Relaxed structures from a DFT study of the Lu adatom on Al/Lu-terminated L12 Al3Lu(100)

They can include metastable forms and reference structures, such as a clean host or a free molecule. Learned potentials proposed many of the starting structures, and made any amorphous part.

A slab (Al56Lu25), relaxed in r2SCAN with the first 32 atoms held:
81
Lattice="8.3198 -8.3198 0 8.3198 8.3198 0 0 0 23" pbc="T T F"
Al 6.24 -6.24 6.5
Lu 4.16 -4.16 6.5
Lu 8.32 -4.16 6.5
Al 2.08 -2.08 6.5
Al 6.24 -2.08 6.5
Al 10.4 -2.08 6.5
Lu 0 0 6.5
Lu 4.16 0 6.5
Lu 8.32 0 6.5
Lu 12.48 0 6.5
Al 2.08 2.08 6.5
Al 6.24 2.08 6.5
Al 10.4 2.08 6.5
Lu 4.16 4.16 6.5
Lu 8.32 4.16 6.5
Al 6.24 6.24 6.5
Al 8.32 -6.24 8.58
Al 6.24 -4.16 8.58
Al 10.4 -4.16 8.58
Al 4.16 -2.08 8.58
Al 8.32 -2.08 8.58
Al 12.48 -2.08 8.58
Al 2.08 0 8.58
Al 6.24 0 8.58
Al 10.4 0 8.58
Al 14.56 0 8.58
Al 4.16 2.08 8.58
Al 8.32 2.08 8.58
Al 12.48 2.08 8.58
Al 6.24 4.16 8.58
Al 10.4 4.16 8.58
Al 8.32 6.24 8.58
Al 6.239 -6.24 10.692
Lu 4.16 -4.16 10.695
Lu 8.314 -4.154 10.68
Al 2.08 -2.08 10.692
Al 6.24 -2.08 10.701
Al 10.4 -2.08 10.692
Lu 4.166 -0.006 10.681
Lu 8.32 0 10.695
Lu 12.48 0 10.695
Al 2.08 2.08 10.683
Al 6.24 2.08 10.692
Al 10.4 2.08 10.702
Lu 4.166 4.166 10.68
Lu 8.32 4.16 10.695
Al 6.24 6.24 10.701
Lu 8.314 8.314 10.681
Al 8.271 -6.24 12.77
Al 6.247 -4.153 12.833
Al 10.4 -4.111 12.77
Al 4.167 -2.073 12.834
Al 8.313 -2.087 12.833
Al 12.487 -2.087 12.833
Al 2.08 -0.049 12.77
Al 6.233 -0.007 12.834
Al 10.4 -0.004 12.816
Al 14.567 -0.007 12.834
Al 4.209 2.08 12.77
Al 8.316 2.08 12.816
Al 12.484 2.08 12.816
Al 6.233 4.167 12.833
Al 10.4 4.164 12.816
Al 8.313 6.247 12.834
Al 2.08 2.08 14.498
Al 10.4 -2.075 14.749
Al 6.245 2.08 14.749
Al 10.4 2.08 14.724
Al 14.555 2.08 14.749
Al 10.4 6.235 14.749
Al 6.24 -2.08 14.761
Al 6.24 6.24 14.761
Lu 8.374 -4.214 15.01
Lu 8.325 0.005 14.979
Lu 12.474 0.006 14.979
Lu 0.054 0.054 15.01
Lu 4.106 0.054 15.01
Lu 4.106 4.106 15.01
Lu 8.325 4.154 14.979
Lu 12.474 4.154 14.979
Lu 2.08 2.079 17.266

A slab (Al56Lu25), relaxed in r2SCAN with the first 32 atoms held:
81
Lattice="8.3198 -8.3198 0 8.3198 8.3198 0 0 0 23" pbc="T T F"
Al 6.24 -6.24 6.5
Lu 4.16 -4.16 6.5
Lu 8.32 -4.16 6.5
Al 2.08 -2.08 6.5
Al 6.24 -2.08 6.5
Al 10.4 -2.08 6.5
Lu 0 0 6.5
Lu 4.16 0 6.5
Lu 8.32 0 6.5
Lu 12.48 0 6.5
Al 2.08 2.08 6.5
Al 6.24 2.08 6.5
Al 10.4 2.08 6.5
Lu 4.16 4.16 6.5
Lu 8.32 4.16 6.5
Al 6.24 6.24 6.5
Al 8.32 -6.24 8.58
Al 6.24 -4.16 8.58
Al 10.4 -4.16 8.58
Al 4.16 -2.08 8.58
Al 8.32 -2.08 8.58
Al 12.48 -2.08 8.58
Al 2.08 0 8.58
Al 6.24 0 8.58
Al 10.4 0 8.58
Al 14.56 0 8.58
Al 4.16 2.08 8.58
Al 8.32 2.08 8.58
Al 12.48 2.08 8.58
Al 6.24 4.16 8.58
Al 10.4 4.16 8.58
Al 8.32 6.24 8.58
Lu 4.156 -4.155 10.688
Lu 8.324 -4.165 10.688
Al 2.08 -2.077 10.685
Al 6.242 -2.078 10.697
Al 10.4 -2.086 10.699
Al 14.557 -2.078 10.697
Lu 0.001 0 10.699
Lu 4.159 0 10.699
Lu 8.332 0 10.683
Lu 12.467 0 10.683
Al 2.08 2.077 10.685
Al 6.242 2.078 10.696
Al 10.4 2.086 10.699
Al 14.557 2.078 10.696
Lu 4.156 4.155 10.688
Lu 8.324 4.165 10.688
Al 8.314 -6.242 12.811
Al 6.24 -4.16 12.806
Al 10.4 -4.186 12.823
Al 4.165 -2.078 12.811
Al 8.34 -2.091 12.808
Al 12.46 -2.091 12.808
Al 2.08 0 12.828
Al 6.278 0 12.788
Al 10.4 0 12.812
Al 14.522 0 12.788
Al 4.165 2.078 12.811
Al 8.339 2.091 12.808
Al 12.46 2.091 12.808
Al 6.24 4.16 12.806
Al 10.4 4.186 12.823
Al 8.315 6.242 12.811
Al 6.285 -2.106 14.7
Al 10.4 -2.097 14.732
Al 14.515 -2.105 14.7
Al 6.285 2.106 14.7
Al 10.4 2.097 14.732
Al 14.515 2.106 14.7
Al 2.08 -2.014 14.856
Lu 4.273 0 14.933
Lu 16.526 0 14.933
Al 2.08 2.014 14.855
Lu 8.333 -4.196 14.982
Lu 4.147 -4.123 14.982
Lu 8.329 0 14.966
Lu 12.471 0 14.966
Lu 4.147 4.124 14.982
Lu 8.333 4.196 14.982
Lu 2.08 0 17.178
